Relaxed crystal structures

Nd2Zr3N3 (P4/mmm), relaxed in r2SCAN:
{"group": "P4/mmm", "cell": {"a": 3.155, "c": 14.562}, "sites": [["Nd", "2g", 0, 0, 0.1904], ["Zr", "1c", 0.5, 0.5, 0], ["Zr", "2h", 0.5, 0.5, 0.3831], ["N", "1a", 0, 0, 0], ["N", "2g", 0, 0, 0.3753]]}

Nd2Zr3N3 (P3m1), relaxed in r2SCAN:
{"group": "P3m1", "cell": {"a": 3.32, "c": 14.506}, "sites": [["Zr", "1a", 0, 0, 0], ["N", "1c", "2/3", "1/3", 0.0886], ["Zr", "1b", "1/3", "2/3", 0.1737], ["N", "1a", 0, 0, 0.2666], ["Zr", "1c", "2/3", "1/3", 0.361], ["N", "1b", "1/3", "2/3", 0.4382], ["Nd", "1a", 0, 0, 0.5535], ["Nd", "1b", "1/3", "2/3", 0.7963]]}

Nd2Zr3N3 (P4/nmm), relaxed in r2SCAN:
{"group": "P4/nmm", "origin": 2, "cell": {"a": 3.271, "c": 127.799}, "sites": [["Zr", "2c", 0.25, 0.25, 0.009], ["N", "2c", 0.75, 0.75, 0.0089], ["Zr", "2c", 0.75, 0.75, 0.0268], ["N", "2c", 0.25, 0.25, 0.0268], ["Zr", "2c", 0.25, 0.25, 0.0447], ["N", "2c", 0.75, 0.75, 0.0447], ["Zr", "2c", 0.75, 0.75, 0.0626], ["N", "2c", 0.25, 0.25, 0.0626], ["Zr", "2c", 0.25, 0.25, 0.0804], ["N", "2c", 0.75, 0.75, 0.0805], ["Zr", "2c", 0.75, 0.75, 0.0983], ["N", "2c", 0.25, 0.25, 0.0983], ["Zr", "2c", 0.25, 0.25, 0.1162], ["N", "2c", 0.75, 0.75, 0.1162], ["Zr", "2c", 0.75, 0.75, 0.1341], ["N", "2c", 0.25, 0.25, 0.1341], ["Zr", "2c", 0.25, 0.25, 0.152], ["N", "2c", 0.75, 0.75, 0.1519], ["Zr", "2c", 0.75, 0.75, 0.1698], ["N", "2c", 0.25, 0.25, 0.1699], ["Zr", "2c", 0.25, 0.25, 0.1877], ["N", "2c", 0.75, 0.75, 0.1877], ["Zr", "2c", 0.75, 0.75, 0.2056], ["N", "2c", 0.25, 0.25, 0.2056], ["Zr", "2c", 0.25, 0.25, 0.2234], ["N", "2c", 0.75, 0.75, 0.2235], ["Zr", "2c", 0.75, 0.75, 0.2415], ["N", "2c", 0.25, 0.25, 0.2415], ["Zr", "2c", 0.25, 0.25, 0.2592], ["N", "2c", 0.75, 0.75, 0.2591], ["Nd", "2c", 0.75, 0.75, 0.2797], ["Nd", "2c", 0.25, 0.25, 0.3043], ["Nd", "2c", 0.75, 0.75, 0.3269], ["Nd", "2c", 0.25, 0.25, 0.35], ["Nd", "2c", 0.75, 0.75, 0.3731], ["Nd", "2c", 0.25, 0.25, 0.3962], ["Nd", "2c", 0.75, 0.75, 0.4192], ["Nd", "2c", 0.25, 0.25, 0.4424], ["Nd", "2c", 0.75, 0.75, 0.4654], ["Nd", "2c", 0.25, 0.25, 0.4884]]}

Nd2Zr3N3 (P21/m), relaxed in r2SCAN:
{"group": "P2_1/m", "cell": {"a": 5.582, "b": 3.272, "c": 76.59, "beta": 88.32}, "sites": [["N", "2e", 0.25, 0.25, 0], ["Zr", "2e", 0.5768, 0.25, 0.0175], ["Zr", "2e", 0.0768, 0.75, 0.0175], ["N", "2e", 0.9044, 0.25, 0.0341], ["N", "2e", 0.4043, 0.75, 0.0341], ["Zr", "2e", 0.2295, 0.25, 0.0523], ["Zr", "2e", 0.7295, 0.75, 0.0523], ["N", "2e", 0.8897, 0.25, 0.0708], ["N", "2e", 0.3897, 0.75, 0.0708], ["Zr", "2e", 0.5491, 0.25, 0.0875], ["Zr", "2e", 0.049, 0.75, 0.0875], ["N", "2e", 0.2085, 0.25, 0.104], ["N", "2e", 0.7084, 0.75, 0.104], ["Zr", "2e", 0.8687, 0.25, 0.1224], ["Zr", "2e", 0.3687, 0.75, 0.1224], ["N", "2e", 0.1936, 0.25, 0.1409], ["N", "2e", 0.6938, 0.75, 0.141], ["Zr", "2e", 0.5209, 0.25, 0.1576], ["Zr", "2e", 0.0211, 0.75, 0.1577], ["N", "2e", 0.8484, 0.25, 0.174], ["N", "2e", 0.3484, 0.75, 0.174], ["Zr", "2e", 0.174, 0.25, 0.1925], ["Zr", "2e", 0.6721, 0.75, 0.1926], ["N", "2e", 0.8316, 0.25, 0.2108], ["N", "2e", 0.3365, 0.75, 0.2109], ["Zr", "2e", 0.4893, 0.25, 0.2285], ["Zr", "2e", -0.0037, 0.75, 0.2271], ["N", "2e", 0.1461, 0.25, 0.2441], ["N", "2e", 0.6596, 0.75, 0.2442], ["Zr", "2e", 0.8196, 0.25, 0.2604], ["Nd", "2e", 0.3157, 0.75, 0.268], ["Nd", "2e", 0.8359, 0.75, 0.2999], ["Nd", "2e", 0.3291, 0.25, 0.3202], ["Nd", "2e", 0.8115, 0.75, 0.3452], ["Nd", "2e", 0.3037, 0.25, 0.3687], ["Nd", "2e", 0.7934, 0.75, 0.3924], ["Nd", "2e", 0.284, 0.25, 0.4163], ["Nd", "2e", 0.7744, 0.75, 0.4402], ["Nd", "2e", 0.2644, 0.25, 0.4643], ["Nd", "2e", 0.7548, 0.75, 0.4882]]}

Nd2Zr3N3 (C2/m), relaxed in r2SCAN:
{"group": "I2/m", "cell": {"a": 7.862, "b": 4.48, "c": 8.049, "beta": 93.85}, "sites": [["Zr", "2a", 0, 0, 0], ["Zr", "4i", 0.2371, 0, 0.3852], ["Nd", "4i", 0.5978, 0, 0.1855], ["N", "2b", 0, 0.5, 0], ["N", "4i", 0.283, 0, 0.1143]]}

Nd2Zr3N3 (P42/m), no spin, relaxed in r2SCAN:
{"group": "P4_2/m", "cell": {"a": 11.114, "c": 4.539}, "sites": [["Zr", "4j", 0.145, 0.0491, 0], ["N", "4j", 0.1424, 0.0463, 0.5], ["Zr", "4j", 0.324, 0.9459, 0.5], ["N", "4j", 0.3252, 0.95, 0], ["Zr", "4j", 0.225, 0.2338, 0.5], ["N", "4j", 0.2298, 0.2318, 0], ["Nd", "4j", 0.4467, 0.1411, 0], ["Nd", "4j", 0.5651, 0.3424, 0.5]]}

Nd2Zr3N3 (P2/c), relaxed in r2SCAN:
{"group": "P2/c", "cell": {"a": 65.325, "b": 3.282, "c": 6.481, "beta": 89.35}, "sites": [["Zr", "2a", 0, 0, 0], ["N", "2e", 0, 0.5001, 0.25], ["Zr", "4g", 0.0351, 0.5, 0.2461], ["N", "4g", 0.035, 0, 0.9961], ["Zr", "4g", 0.07, 0, 0.9922], ["N", "4g", 0.0701, 0.4999, 0.2422], ["Zr", "4g", 0.1051, 0.4998, 0.2382], ["N", "4g", 0.105, 0, 0.9882], ["Zr", "4g", 0.1401, -0.0001, 0.9842], ["N", "4g", 0.1401, 0.5001, 0.2343], ["Zr", "4g", 0.1749, 0.5002, 0.2302], ["N", "4g", 0.1752, 0.0001, 0.9801], ["Zr", "4g", 0.2103, -0.0001, 0.9761], ["N", "4g", 0.2104, 0.4997, 0.2261], ["Zr", "4g", 0.2451, 0.4979, 0.2222], ["N", "4g", 0.2448, 0.0016, 0.9723], ["Nd", "4g", 0.2851, 0.0149, 0.9678], ["Nd", "4g", 0.3353, 0.3117, 0.2234], ["Nd", "4g", 0.3818, 0.2067, 0.5081], ["Nd", "4g", 0.4292, 0.2763, 0.804], ["Nd", "4g", 0.4763, 0.2396, 0.1005]]}

Nd2Zr3N3 (P4/n), relaxed in r2SCAN:
{"group": "P4/n", "origin": 2, "cell": {"a": 7.217, "c": 28.139}, "sites": [["N", "2c", 0.25, 0.25, 0.0398], ["N", "8g", 0.4505, 0.6502, 0.0407], ["Zr", "2c", 0.75, 0.75, 0.0404], ["Zr", "8g", 0.9499, 0.1505, 0.0408], ["Zr", "2c", 0.25, 0.25, 0.121], ["Zr", "8g", 0.451, 0.6495, 0.1231], ["N", "2c", 0.75, 0.75, 0.124], ["N", "8g", 0.9491, 0.1501, 0.1231], ["N", "2c", 0.25, 0.25, 0.2023], ["N", "8g", 0.4492, 0.6448, 0.205], ["Zr", "2c", 0.75, 0.75, 0.2053], ["Zr", "8g", 0.9495, 0.1514, 0.2024], ["Nd", "8g", 0.446, 0.5977, 0.299], ["Nd", "2c", 0.25, 0.25, 0.3992], ["Nd", "2c", 0.75, 0.75, 0.4041], ["Nd", "4f", 0.25, 0.75, 0.4104], ["Nd", "4e", 0, 0, 0.5]]}

Nd2Zr3N3 (C2/m), relaxed in r2SCAN:
{"group": "C2/m", "cell": {"a": 10.435, "b": 4.602, "c": 57.401, "beta": 91.75}, "sites": [["Zr", "4i", 0.8508, 0, 0.0088], ["N", "4i", 0.3511, 0, 0.0089], ["Zr", "4i", 0.5535, 0, 0.0266], ["N", "4i", 0.0537, 0, 0.0266], ["Zr", "4i", 0.2564, 0, 0.0444], ["N", "4i", 0.756, 0, 0.0444], ["Zr", "4i", 0.9588, 0, 0.0621], ["N", "4i", 0.4588, 0, 0.0622], ["Zr", "4i", 0.6611, 0, 0.0799], ["N", "4i", 0.1609, 0, 0.0798], ["Zr", "4i", 0.3628, 0, 0.0977], ["N", "4i", 0.863, 0, 0.0975], ["Zr", "4i", 0.0654, 0, 0.1153], ["N", "4i", 0.5662, 0, 0.1152], ["Zr", "4i", 0.7689, 0, 0.1332], ["N", "4i", 0.2687, 0, 0.1332], ["Zr", "4i", 0.472, 0, 0.1507], ["N", "4i", 0.9708, 0, 0.151], ["Zr", "4i", 0.1735, 0, 0.1685], ["N", "4i", 0.6727, 0, 0.1684], ["Zr", "4i", 0.8733, 0, 0.1862], ["N", "4i", 0.3751, 0, 0.1864], ["Zr", "4i", 0.5786, 0, 0.2038], ["N", "4i", 0.0795, 0, 0.2043], ["Zr", "4i", 0.2856, 0, 0.2234], ["N", "4i", 0.7791, 0, 0.222], ["Zr", "4i", 0.9872, 0, 0.2392], ["N", "4i", 0.4832, 0, 0.239], ["Zr", "4i", 0.6766, 0, 0.2562], ["N", "4i", 0.182, 0, 0.2568], ["Nd", "4i", 0.3829, 0, 0.2812], ["Nd", "4i", 0.0857, 0, 0.298], ["Nd", "4i", 0.765, 0, 0.3282], ["Nd", "4i", 0.4705, 0, 0.3502], ["Nd", "4i", 0.1731, 0, 0.3733], ["Nd", "4i", 0.8699, 0, 0.3967], ["Nd", "4i", 0.5678, 0, 0.4182], ["Nd", "4i", 0.2577, 0, 0.4441], ["Nd", "4i", 0.9559, 0, 0.4632], ["Nd", "4i", 0.6496, 0, 0.49]]}

Nd2Zr3N3 (P21/m), no spin, relaxed in r2SCAN:
{"group": "P2_1/m", "cell": {"a": 5.62, "b": 3.299, "c": 75.668, "beta": 89.84}, "sites": [["N", "2e", 0.2501, 0.25, 0], ["Zr", "2e", 0.9149, 0.25, 0.0174], ["Zr", "2e", 0.4147, 0.75, 0.0174], ["N", "2e", 0.5802, 0.25, 0.0347], ["N", "2e", 0.0801, 0.75, 0.0347], ["Zr", "2e", 0.2449, 0.25, 0.0521], ["Zr", "2e", 0.7452, 0.75, 0.0521], ["N", "2e", 0.91, 0.25, 0.0694], ["N", "2e", 0.4104, 0.75, 0.0694], ["Zr", "2e", 0.5754, 0.25, 0.0869], ["Zr", "2e", 0.0757, 0.75, 0.0868], ["N", "2e", 0.2405, 0.25, 0.1042], ["N", "2e", 0.7406, 0.75, 0.1042], ["Zr", "2e", 0.9055, 0.25, 0.1215], ["Zr", "2e", 0.4056, 0.75, 0.1215], ["N", "2e", 0.5709, 0.25, 0.1389], ["N", "2e", 0.0704, 0.75, 0.1389], ["Zr", "2e", 0.2364, 0.25, 0.1564], ["Zr", "2e", 0.7351, 0.75, 0.1565], ["N", "2e", 0.9016, 0.25, 0.1737], ["N", "2e", 0.3999, 0.75, 0.1737], ["Zr", "2e", 0.5651, 0.25, 0.1908], ["Zr", "2e", 0.0656, 0.75, 0.1909], ["N", "2e", 0.2292, 0.25, 0.2083], ["N", "2e", 0.7342, 0.75, 0.2084], ["Zr", "2e", 0.893, 0.25, 0.2268], ["Zr", "2e", 0.4006, 0.75, 0.2257], ["N", "2e", 0.5576, 0.25, 0.2426], ["N", "2e", 0.0664, 0.75, 0.2426], ["Zr", "2e", 0.2338, 0.25, 0.2584], ["Nd", "2e", 0.7324, 0.75, 0.2663], ["Nd", "2e", 0.2647, 0.75, 0.2983], ["Nd", "2e", 0.7642, 0.25, 0.3188], ["Nd", "2e", 0.2551, 0.75, 0.344], ["Nd", "2e", 0.7552, 0.25, 0.3676], ["Nd", "2e", 0.2535, 0.75, 0.3915], ["Nd", "2e", 0.7528, 0.25, 0.4158], ["Nd", "2e", 0.2523, 0.75, 0.4397], ["Nd", "2e", 0.7514, 0.25, 0.4639], ["Nd", "2e", 0.2507, 0.75, 0.488]]}

Nd2Zr3N3 (P21/c), relaxed in r2SCAN:
{"group": "P2_1/c", "cell": {"a": 52.398, "b": 3.28, "c": 6.485, "beta": 93.4}, "sites": [["Nd", "4e", 0.0289, 0.0229, 0.1658], ["Nd", "4e", 0.0887, 0.5397, 0.9817], ["Nd", "4e", 0.147, 0.0639, 0.2223], ["Nd", "4e", 0.2096, 0.7262, 0.4866], ["Zr", "4e", 0.2596, 0.2479, 0.2601], ["Zr", "4e", 0.303, 0.7495, 0.0308], ["Zr", "4e", 0.3472, 0.25, 0.3019], ["Zr", "4e", 0.3906, 0.7501, 0.0727], ["Zr", "4e", 0.4343, 0.2498, 0.3436], ["Zr", "4e", 0.4782, 0.75, 0.1146], ["N", "4e", 0.2599, 0.7471, 0.5103], ["N", "4e", 0.3029, 0.2497, 0.2807], ["N", "4e", 0.3468, 0.7502, 0.0518], ["N", "4e", 0.3907, 0.2502, 0.3227], ["N", "4e", 0.4346, 0.75, 0.0937], ["N", "4e", 0.478, 0.25, 0.3645]]}
